Relaxed structures from a DFT study of interstitial H at the Σ3 (111)[1-10] symmetric tilt grain boundary in CsCl-type RuAl

They can include metastable forms and reference structures, such as a clean host or a free molecule. Learned potentials proposed many of the starting structures, and made any amorphous part.

A slab (Al56HRu56, net moment 9 μB), relaxed in r2SCAN with the first 20 atoms held:
113
Lattice="8.4373 0 0 4.2186 7.3069 0 0 0 36.33" pbc="T T F"
Al 2.105 2.441 15.773
Al 6.323 2.441 15.773
Al 4.214 6.095 15.773
Al 8.433 6.095 15.773
Ru 2.105 0.006 16.574
Ru 6.323 0.006 16.574
Ru 4.214 3.659 16.574
Ru 8.433 3.659 16.574
Al 4.214 1.224 17.731
Al 8.433 1.224 17.731
Al 6.323 4.877 17.731
Al 10.542 4.877 17.731
Ru 2.105 0.006 18.892
Ru 6.323 0.006 18.892
Ru 4.214 3.659 18.892
Ru 8.433 3.659 18.892
Al 2.105 2.441 19.678
Al 6.323 2.441 19.678
Al 4.214 6.095 19.678
Al 8.433 6.095 19.678
Ru 4.05 3.621 6.491
Ru 8.268 3.62 6.491
Ru 6.489 7.274 6.491
Ru 10.707 7.274 6.491
Al 4.37 1.216 7.216
Al 8.589 1.216 7.216
Al 6.168 4.869 7.217
Al 10.386 4.869 7.216
Ru 2.209 2.453 7.918
Ru 6.428 2.453 7.918
Ru 4.11 6.106 7.918
Ru 8.329 6.106 7.918
Al 2.059 0.011 8.977
Al 6.278 0.011 8.977
Al 4.26 3.664 8.977
Al 8.478 3.665 8.977
Ru 4.206 1.227 9.763
Ru 8.425 1.227 9.763
Ru 6.332 4.88 9.763
Ru 10.55 4.88 9.763
Al 2.102 2.443 10.619
Al 6.321 2.443 10.619
Al 4.217 6.097 10.619
Al 8.436 6.097 10.619
Ru 2.104 0.006 11.483
Ru 6.322 0.006 11.483
Ru 4.215 3.659 11.483
Ru 8.434 3.659 11.483
Al 4.215 1.224 12.383
Al 8.434 1.224 12.383
Al 6.323 4.878 12.384
Al 10.541 4.878 12.384
Ru 2.107 2.442 13.242
Ru 6.326 2.442 13.242
Ru 4.212 6.095 13.242
Ru 8.431 6.095 13.242
Al 2.103 0.006 13.98
Al 6.322 0.006 13.98
Al 4.216 3.66 13.98
Al 8.434 3.66 13.98
Ru 4.213 1.224 15.11
Ru 8.432 1.224 15.11
Ru 6.324 4.878 15.111
Ru 10.543 4.878 15.11
Ru 4.215 1.224 20.356
Ru 8.432 1.224 20.356
Ru 6.324 4.877 20.355
Ru 10.541 4.877 20.353
Al 2.105 0.005 21.481
Al 6.324 0.005 21.485
Al 4.215 3.658 21.482
Al 8.433 3.658 21.485
Ru 2.106 2.441 22.214
Ru 6.323 2.441 22.217
Ru 4.215 6.094 22.213
Ru 8.433 6.095 22.213
Al 4.215 1.222 23.08
Al 8.434 1.223 23.08
Al 6.325 4.876 23.08
Al 10.54 4.878 23.071
Ru 2.105 0.005 23.976
Ru 6.326 0.007 23.984
Ru 4.213 3.66 23.98
Ru 8.433 3.655 23.985
Al 2.106 2.435 24.811
Al 6.321 2.442 24.822
Al 4.219 6.096 24.81
Al 8.431 6.096 24.809
Ru 4.221 1.217 25.691
Ru 8.428 1.224 25.694
Ru 6.332 4.873 25.691
Ru 10.538 4.879 25.673
Al 2.104 0.005 26.556
Al 6.327 0.004 26.58
Al 4.22 3.654 26.554
Al 8.435 3.654 26.58
Ru 2.119 2.446 27.385
Ru 6.316 2.443 27.417
Ru 4.216 6.078 27.384
Ru 8.432 6.093 27.392
Al 8.433 1.222 28.246
Al 10.528 4.884 28.226
Al 4.226 1.219 28.259
Al 6.332 4.867 28.26
Ru 2.1 0.007 29.14
Ru 8.45 3.64 29.185
Ru 4.181 3.675 29.218
Ru 10.566 7.305 29.186
Al 2.153 2.416 29.855
Al 6.261 2.477 29.879
Al 4.26 6.061 29.854
Al 8.411 6.104 29.855
H 4.784 3.329 30.76

A slab (Al56HRu56, net moment 9 μB), relaxed in r2SCAN with the first 20 atoms held:
113
Lattice="8.4373 0 0 4.2186 7.3069 0 0 0 36.33" pbc="T T F"
Al 2.105 2.441 15.773
Al 6.323 2.441 15.773
Al 4.214 6.095 15.773
Al 8.433 6.095 15.773
Ru 2.105 0.006 16.574
Ru 6.323 0.006 16.574
Ru 4.214 3.659 16.574
Ru 8.433 3.659 16.574
Al 4.214 1.224 17.731
Al 8.433 1.224 17.731
Al 6.323 4.877 17.731
Al 10.542 4.877 17.731
Ru 2.105 0.006 18.892
Ru 6.323 0.006 18.892
Ru 4.214 3.659 18.892
Ru 8.433 3.659 18.892
Al 2.105 2.441 19.678
Al 6.323 2.441 19.678
Al 4.214 6.095 19.678
Al 8.433 6.095 19.678
Ru 4.048 3.621 6.49
Ru 8.267 3.621 6.49
Ru 6.489 7.274 6.49
Ru 10.708 7.274 6.49
Al 4.37 1.216 7.216
Al 8.589 1.216 7.216
Al 6.167 4.869 7.216
Al 10.385 4.869 7.216
Ru 2.209 2.453 7.918
Ru 6.428 2.453 7.918
Ru 4.109 6.106 7.918
Ru 8.328 6.106 7.918
Al 2.059 0.011 8.976
Al 6.278 0.011 8.976
Al 4.26 3.664 8.976
Al 8.478 3.665 8.976
Ru 4.206 1.227 9.762
Ru 8.425 1.227 9.762
Ru 6.331 4.88 9.762
Ru 10.55 4.88 9.762
Al 2.102 2.443 10.619
Al 6.321 2.443 10.619
Al 4.217 6.097 10.619
Al 8.435 6.097 10.619
Ru 2.104 0.006 11.483
Ru 6.322 0.006 11.483
Ru 4.215 3.659 11.483
Ru 8.434 3.659 11.483
Al 4.215 1.224 12.383
Al 8.434 1.224 12.383
Al 6.322 4.878 12.383
Al 10.541 4.878 12.383
Ru 2.107 2.442 13.242
Ru 6.325 2.442 13.242
Ru 4.212 6.095 13.242
Ru 8.431 6.095 13.242
Al 2.103 0.006 13.98
Al 6.322 0.006 13.98
Al 4.216 3.66 13.98
Al 8.434 3.66 13.98
Ru 4.213 1.224 15.11
Ru 8.432 1.224 15.11
Ru 6.324 4.878 15.11
Ru 10.543 4.877 15.11
Ru 4.213 1.224 20.356
Ru 8.434 1.224 20.356
Ru 6.324 4.877 20.354
Ru 10.541 4.877 20.356
Al 2.104 0.005 21.485
Al 6.324 0.004 21.481
Al 4.214 3.658 21.482
Al 8.433 3.658 21.485
Ru 2.105 2.441 22.217
Ru 6.323 2.441 22.214
Ru 4.214 6.093 22.214
Ru 8.433 6.094 22.214
Al 4.213 1.222 23.08
Al 8.432 1.222 23.08
Al 6.326 4.878 23.072
Al 10.541 4.876 23.08
Ru 2.102 0.007 23.985
Ru 6.324 0.005 23.976
Ru 4.216 3.66 23.98
Ru 8.433 3.655 23.984
Al 2.107 2.442 24.822
Al 6.323 2.435 24.811
Al 4.209 6.096 24.811
Al 8.435 6.095 24.81
Ru 4.208 1.216 25.691
Ru 8.438 1.223 25.695
Ru 6.328 4.878 25.674
Ru 10.534 4.873 25.692
Al 2.102 0.003 26.581
Al 6.325 0.005 26.556
Al 4.208 3.653 26.554
Al 8.432 3.654 26.579
Ru 2.112 2.442 27.417
Ru 6.31 2.446 27.384
Ru 4.213 6.077 27.385
Ru 8.434 6.092 27.392
Al 8.433 1.221 28.246
Al 6.338 4.884 28.227
Al 4.204 1.218 28.259
Al 10.535 4.867 28.26
Ru 6.329 0.007 29.14
Ru 8.417 3.64 29.184
Ru 4.248 3.672 29.218
Ru 6.301 7.305 29.186
Al 6.278 2.416 29.855
Al 2.166 2.478 29.879
Al 4.169 6.059 29.855
Al 8.456 6.101 29.855
H 3.635 3.339 30.76

A slab (Al56HRu56, net moment 8.2 μB), relaxed in r2SCAN with the first 20 atoms held:
113
Lattice="8.4373 0 0 4.2186 7.3069 0 0 0 36.33" pbc="T T F"
Al 2.105 2.441 15.773
Al 6.323 2.441 15.773
Al 4.214 6.095 15.773
Al 8.433 6.095 15.773
Ru 2.105 0.006 16.574
Ru 6.323 0.006 16.574
Ru 4.214 3.659 16.574
Ru 8.433 3.659 16.574
Al 4.214 1.224 17.731
Al 8.433 1.224 17.731
Al 6.323 4.877 17.731
Al 10.542 4.877 17.731
Ru 2.105 0.006 18.892
Ru 6.323 0.006 18.892
Ru 4.214 3.659 18.892
Ru 8.433 3.659 18.892
Al 2.105 2.441 19.678
Al 6.323 2.441 19.678
Al 4.214 6.095 19.678
Al 8.433 6.095 19.678
H 3.483 0.916 5.562
Ru 2.261 0.125 6.407
Ru 8.263 3.586 6.492
Ru 10.699 7.244 6.491
Ru 4.145 3.669 6.551
Al 4.335 1.166 7.211
Al 8.561 1.187 7.226
Al 10.379 4.832 7.23
Al 6.275 5.017 7.209
Ru 2.192 2.444 7.929
Ru 6.384 2.49 7.856
Ru 4.101 6.062 7.908
Ru 8.406 6.1 7.993
Al 6.29 7.297 8.94
Al 6.291 0.024 8.974
Al 4.243 3.661 9.008
Al 8.473 3.668 8.978
Ru 4.204 1.227 9.762
Ru 8.432 1.225 9.753
Ru 6.328 4.88 9.76
Ru 10.551 4.879 9.782
Al 2.101 2.444 10.621
Al 6.323 2.442 10.604
Al 4.219 6.099 10.615
Al 8.435 6.096 10.631
Ru 2.1 0.006 11.472
Ru 6.325 0.011 11.482
Ru 4.217 3.659 11.495
Ru 8.428 3.655 11.483
Al 4.212 1.221 12.381
Al 8.435 1.223 12.381
Al 6.324 4.882 12.383
Al 10.539 4.879 12.39
Ru 2.107 2.442 13.242
Ru 6.324 2.443 13.239
Ru 4.212 6.096 13.242
Ru 8.431 6.096 13.243
Al 2.103 0.006 13.975
Al 6.323 0.008 13.979
Al 4.216 3.66 13.986
Al 8.433 3.658 13.98
Ru 4.213 1.224 15.109
Ru 8.433 1.225 15.111
Ru 6.325 4.878 15.111
Ru 10.542 4.878 15.11
Ru 4.214 1.224 20.355
Ru 8.433 1.224 20.355
Ru 6.324 4.877 20.354
Ru 10.542 4.877 20.354
Al 2.105 0.005 21.484
Al 6.323 0.005 21.484
Al 4.214 3.658 21.483
Al 8.433 3.659 21.484
Ru 2.105 2.441 22.214
Ru 6.323 2.441 22.214
Ru 4.214 6.095 22.214
Ru 8.433 6.095 22.214
Al 4.214 1.223 23.081
Al 8.433 1.223 23.08
Al 6.323 4.877 23.08
Al 10.542 4.877 23.08
Ru 2.105 0.006 23.98
Ru 6.324 0.005 23.98
Ru 4.214 3.659 23.98
Ru 8.433 3.659 23.98
Al 2.105 2.441 24.809
Al 6.323 2.441 24.809
Al 4.214 6.094 24.809
Al 8.433 6.094 24.809
Ru 4.214 1.222 25.696
Ru 8.433 1.222 25.696
Ru 6.324 4.875 25.696
Ru 10.542 4.876 25.696
Al 2.105 0.004 26.571
Al 6.324 0.004 26.571
Al 4.214 3.658 26.571
Al 8.433 3.658 26.571
Ru 2.105 2.439 27.387
Ru 6.324 2.439 27.387
Ru 4.214 6.093 27.387
Ru 8.433 6.093 27.387
Al 4.214 1.222 28.251
Al 8.433 1.222 28.251
Al 6.324 4.875 28.251
Al 10.542 4.875 28.251
Ru 2.105 0.004 29.178
Ru 6.324 0.004 29.178
Ru 4.214 3.657 29.178
Ru 8.433 3.657 29.178
Al 2.105 2.438 29.837
Al 6.324 2.438 29.837
Al 4.214 6.091 29.837
Al 8.433 6.091 29.837

A slab (Al56HRu56, net moment 8.5 μB), relaxed in r2SCAN with the first 20 atoms held:
113
Lattice="8.4373 0 0 4.2186 7.3069 0 0 0 36.33" pbc="T T F"
Al 2.105 2.441 15.773
Al 6.323 2.441 15.773
Al 4.214 6.095 15.773
Al 8.433 6.095 15.773
Ru 2.105 0.006 16.574
Ru 6.323 0.006 16.574
Ru 4.214 3.659 16.574
Ru 8.433 3.659 16.574
Al 4.214 1.224 17.731
Al 8.433 1.224 17.731
Al 6.323 4.877 17.731
Al 10.542 4.877 17.731
Ru 2.105 0.006 18.892
Ru 6.323 0.006 18.892
Ru 4.214 3.659 18.892
Ru 8.433 3.659 18.892
Al 2.105 2.441 19.678
Al 6.323 2.441 19.678
Al 4.214 6.095 19.678
Al 8.433 6.095 19.678
Ru 4.072 3.526 6.432
Ru 8.385 3.759 6.45
Ru 6.323 7.29 6.525
Ru 10.709 7.26 6.456
Al 4.345 1.138 7.145
Al 8.466 1.343 7.237
Al 6.149 4.777 7.16
Al 10.543 4.86 7.214
Ru 8.337 5.967 7.767
Ru 2.205 2.416 7.89
Ru 4.187 6.163 7.886
Ru 6.331 2.425 7.961
Al 4.242 3.7 8.937
Al 2.072 0.006 8.99
Al 6.361 0.022 8.957
Al 8.45 3.616 8.958
H 8.623 7.044 9.062
Ru 6.34 4.883 9.73
Ru 10.535 4.878 9.737
Ru 8.444 1.222 9.777
Ru 4.209 1.255 9.759
Al 2.103 2.449 10.618
Al 6.33 2.448 10.615
Al 4.218 6.084 10.607
Al 8.428 6.057 10.7
Ru 2.109 0.004 11.484
Ru 6.321 0.002 11.472
Ru 8.437 3.647 11.48
Ru 4.215 3.656 11.463
Al 4.218 1.222 12.386
Al 8.432 1.22 12.392
Al 6.322 4.872 12.372
Al 10.546 4.875 12.378
Ru 2.109 2.44 13.242
Ru 6.323 2.441 13.239
Ru 4.215 6.095 13.236
Ru 8.433 6.089 13.258
Al 2.104 0.005 13.981
Al 6.325 0.005 13.975
Al 4.215 3.661 13.97
Al 8.434 3.654 13.979
Ru 4.215 1.225 15.113
Ru 8.432 1.223 15.112
Ru 6.322 4.876 15.113
Ru 10.545 4.877 15.113
Ru 4.214 1.224 20.355
Ru 8.433 1.224 20.355
Ru 6.323 4.877 20.354
Ru 10.542 4.877 20.354
Al 2.105 0.005 21.483
Al 6.323 0.005 21.484
Al 4.214 3.659 21.484
Al 8.433 3.659 21.484
Ru 2.105 2.441 22.214
Ru 6.324 2.441 22.214
Ru 4.214 6.095 22.214
Ru 8.433 6.095 22.214
Al 4.214 1.223 23.08
Al 8.433 1.223 23.081
Al 6.323 4.877 23.08
Al 10.542 4.877 23.08
Ru 2.105 0.005 23.98
Ru 6.323 0.005 23.981
Ru 4.214 3.659 23.981
Ru 8.433 3.659 23.98
Al 2.105 2.441 24.809
Al 6.324 2.441 24.809
Al 4.214 6.094 24.809
Al 8.433 6.094 24.809
Ru 4.214 1.222 25.696
Ru 8.433 1.222 25.696
Ru 6.323 4.875 25.696
Ru 10.542 4.875 25.696
Al 2.105 0.004 26.571
Al 6.323 0.004 26.571
Al 4.214 3.658 26.571
Al 8.433 3.658 26.571
Ru 2.105 2.439 27.387
Ru 6.324 2.439 27.387
Ru 4.214 6.093 27.387
Ru 8.433 6.093 27.387
Al 4.214 1.222 28.251
Al 8.433 1.222 28.251
Al 6.324 4.875 28.251
Al 10.542 4.875 28.251
Ru 2.105 0.004 29.178
Ru 6.324 0.004 29.178
Ru 4.214 3.657 29.178
Ru 8.433 3.657 29.178
Al 2.105 2.438 29.837
Al 6.324 2.438 29.837
Al 4.214 6.091 29.837
Al 8.433 6.091 29.837

A slab (Al56HRu56, net moment 9 μB), relaxed in r2SCAN with the first 20 atoms held:
113
Lattice="8.4373 0 0 4.2186 7.3069 0 0 0 36.33" pbc="T T F"
Al 2.105 2.441 15.773
Al 6.323 2.441 15.773
Al 4.214 6.095 15.773
Al 8.433 6.095 15.773
Ru 2.105 0.006 16.574
Ru 6.323 0.006 16.574
Ru 4.214 3.659 16.574
Ru 8.433 3.659 16.574
Al 4.214 1.224 17.731
Al 8.433 1.224 17.731
Al 6.323 4.877 17.731
Al 10.542 4.877 17.731
Ru 2.105 0.006 18.892
Ru 6.323 0.006 18.892
Ru 4.214 3.659 18.892
Ru 8.433 3.659 18.892
Al 2.105 2.441 19.678
Al 6.323 2.441 19.678
Al 4.214 6.095 19.678
Al 8.433 6.095 19.678
Ru 4.049 3.619 6.491
Ru 8.268 3.619 6.491
Ru 6.489 7.273 6.491
Ru 10.708 7.272 6.491
Al 4.371 1.214 7.217
Al 8.589 1.214 7.217
Al 6.168 4.868 7.217
Al 10.386 4.868 7.217
Ru 2.21 2.451 7.919
Ru 6.428 2.452 7.919
Ru 4.11 6.105 7.919
Ru 8.329 6.105 7.919
Al 2.059 0.01 8.977
Al 6.278 0.01 8.977
Al 4.26 3.663 8.977
Al 8.479 3.663 8.977
Ru 4.206 1.226 9.763
Ru 8.425 1.226 9.763
Ru 6.332 4.879 9.763
Ru 10.55 4.879 9.763
Al 2.102 2.442 10.619
Al 6.321 2.442 10.619
Al 4.217 6.096 10.619
Al 8.436 6.096 10.619
Ru 2.104 0.005 11.483
Ru 6.322 0.005 11.483
Ru 4.215 3.658 11.483
Ru 8.434 3.658 11.483
Al 4.215 1.223 12.384
Al 8.434 1.223 12.384
Al 6.323 4.877 12.384
Al 10.541 4.877 12.384
Ru 2.107 2.441 13.242
Ru 6.326 2.441 13.242
Ru 4.212 6.095 13.242
Ru 8.431 6.095 13.242
Al 2.103 0.005 13.98
Al 6.322 0.005 13.979
Al 4.216 3.659 13.98
Al 8.434 3.659 13.98
Ru 4.213 1.224 15.11
Ru 8.432 1.224 15.111
Ru 6.324 4.877 15.111
Ru 10.543 4.877 15.111
Ru 4.216 1.222 20.352
Ru 8.434 1.223 20.352
Ru 6.325 4.879 20.354
Ru 10.543 4.88 20.353
Al 2.107 0.003 21.491
Al 6.325 0.006 21.491
Al 4.221 3.662 21.48
Al 8.435 3.661 21.485
Ru 2.112 2.442 22.197
Ru 6.329 2.442 22.213
Ru 4.216 6.097 22.216
Ru 8.435 6.097 22.218
Al 4.223 1.223 23.085
Al 8.44 1.225 23.077
Al 6.333 4.886 23.08
Al 10.546 4.883 23.083
Ru 2.111 0.012 23.994
Ru 6.335 0.007 23.997
Ru 4.238 3.669 23.974
Ru 8.435 3.659 23.984
Al 2.147 2.508 24.725
Al 6.316 2.437 24.811
Al 4.224 6.085 24.82
Al 8.44 6.09 24.822
Ru 4.207 1.217 25.707
Ru 8.399 1.205 25.696
Ru 6.331 4.854 25.7
Ru 10.55 4.874 25.711
H 1.524 1.551 26.164
Al 4.225 3.654 26.575
Al 8.436 3.661 26.582
Al 6.366 7.202 26.624
Al 10.534 7.3 26.597
Ru 2.131 2.449 27.438
Ru 6.332 2.433 27.405
Ru 4.22 6.086 27.412
Ru 8.454 6.073 27.417
Al 4.229 1.205 28.264
Al 8.43 1.205 28.293
Al 6.33 4.859 28.272
Al 10.556 4.882 28.28
Ru 6.324 0 29.213
Ru 4.21 3.64 29.189
Ru 8.448 3.643 29.191
Ru 6.337 7.302 29.209
Al 2.108 2.423 29.898
Al 6.333 2.44 29.857
Al 4.221 6.078 29.862
Al 8.438 6.066 29.869

A slab (Al56HRu56, net moment 8.1 μB), relaxed in r2SCAN with the first 20 atoms held:
113
Lattice="8.4373 0 0 4.2186 7.3069 0 0 0 36.33" pbc="T T F"
Al 2.105 2.441 15.773
Al 6.323 2.441 15.773
Al 4.214 6.095 15.773
Al 8.433 6.095 15.773
Ru 2.105 0.006 16.574
Ru 6.323 0.006 16.574
Ru 4.214 3.659 16.574
Ru 8.433 3.659 16.574
Al 4.214 1.224 17.731
Al 8.433 1.224 17.731
Al 6.323 4.877 17.731
Al 10.542 4.877 17.731
Ru 2.105 0.006 18.892
Ru 6.323 0.006 18.892
Ru 4.214 3.659 18.892
Ru 8.433 3.659 18.892
Al 2.105 2.441 19.678
Al 6.323 2.441 19.678
Al 4.214 6.095 19.678
Al 8.433 6.095 19.678
H 2.827 2.529 6.33
Ru 4.197 3.729 6.404
Ru 8.282 3.632 6.509
Ru 6.463 7.253 6.493
Ru 10.563 7.266 6.536
Al 8.512 1.163 7.217
Al 4.286 1.33 7.226
Al 10.497 4.802 7.231
Al 6.237 4.892 7.259
Ru 2.091 2.405 7.931
Ru 6.42 2.446 7.918
Ru 4.143 6.095 7.944
Ru 8.416 6.132 7.87
Al 4.218 3.647 8.919
Al 2.075 0.001 8.973
Al 6.314 0.019 9
Al 8.468 3.675 8.984
Ru 4.21 1.226 9.759
Ru 8.432 1.231 9.772
Ru 6.321 4.874 9.773
Ru 10.547 4.882 9.772
Al 2.105 2.442 10.624
Al 6.322 2.442 10.617
Al 4.216 6.1 10.623
Al 8.431 6.097 10.608
Ru 2.107 0.003 11.483
Ru 6.319 0.006 11.49
Ru 4.215 3.659 11.465
Ru 8.432 3.664 11.486
Al 4.212 1.229 12.383
Al 8.434 1.224 12.385
Al 6.32 4.877 12.39
Al 10.545 4.875 12.389
Ru 2.104 2.441 13.242
Ru 6.325 2.442 13.241
Ru 4.212 6.096 13.243
Ru 8.433 6.097 13.24
Al 2.105 0.005 13.98
Al 6.322 0.007 13.984
Al 4.215 3.659 13.971
Al 8.433 3.661 13.981
Ru 4.213 1.225 15.11
Ru 8.433 1.225 15.109
Ru 6.323 4.877 15.111
Ru 10.543 4.877 15.111
Ru 4.214 1.224 20.355
Ru 8.433 1.224 20.355
Ru 6.323 4.877 20.354
Ru 10.542 4.877 20.355
Al 2.105 0.005 21.484
Al 6.323 0.005 21.483
Al 4.214 3.659 21.484
Al 8.433 3.659 21.484
Ru 2.105 2.441 22.214
Ru 6.323 2.441 22.214
Ru 4.214 6.095 22.214
Ru 8.433 6.095 22.214
Al 4.214 1.223 23.081
Al 8.433 1.223 23.08
Al 6.323 4.877 23.08
Al 10.542 4.877 23.08
Ru 2.105 0.006 23.98
Ru 6.323 0.006 23.98
Ru 4.214 3.659 23.981
Ru 8.433 3.659 23.98
Al 2.105 2.441 24.809
Al 6.324 2.441 24.809
Al 4.214 6.094 24.809
Al 8.433 6.094 24.809
Ru 4.214 1.222 25.696
Ru 8.433 1.222 25.696
Ru 6.323 4.875 25.696
Ru 10.542 4.875 25.696
Al 2.105 0.004 26.571
Al 6.323 0.004 26.571
Al 4.214 3.658 26.571
Al 8.433 3.658 26.571
Ru 2.105 2.439 27.387
Ru 6.324 2.439 27.387
Ru 4.214 6.093 27.387
Ru 8.433 6.093 27.387
Al 4.214 1.222 28.251
Al 8.433 1.222 28.251
Al 6.324 4.875 28.251
Al 10.542 4.875 28.251
Ru 2.105 0.004 29.178
Ru 6.324 0.004 29.178
Ru 4.214 3.657 29.178
Ru 8.433 3.657 29.178
Al 2.105 2.438 29.837
Al 6.324 2.438 29.837
Al 4.214 6.091 29.837
Al 8.433 6.091 29.837
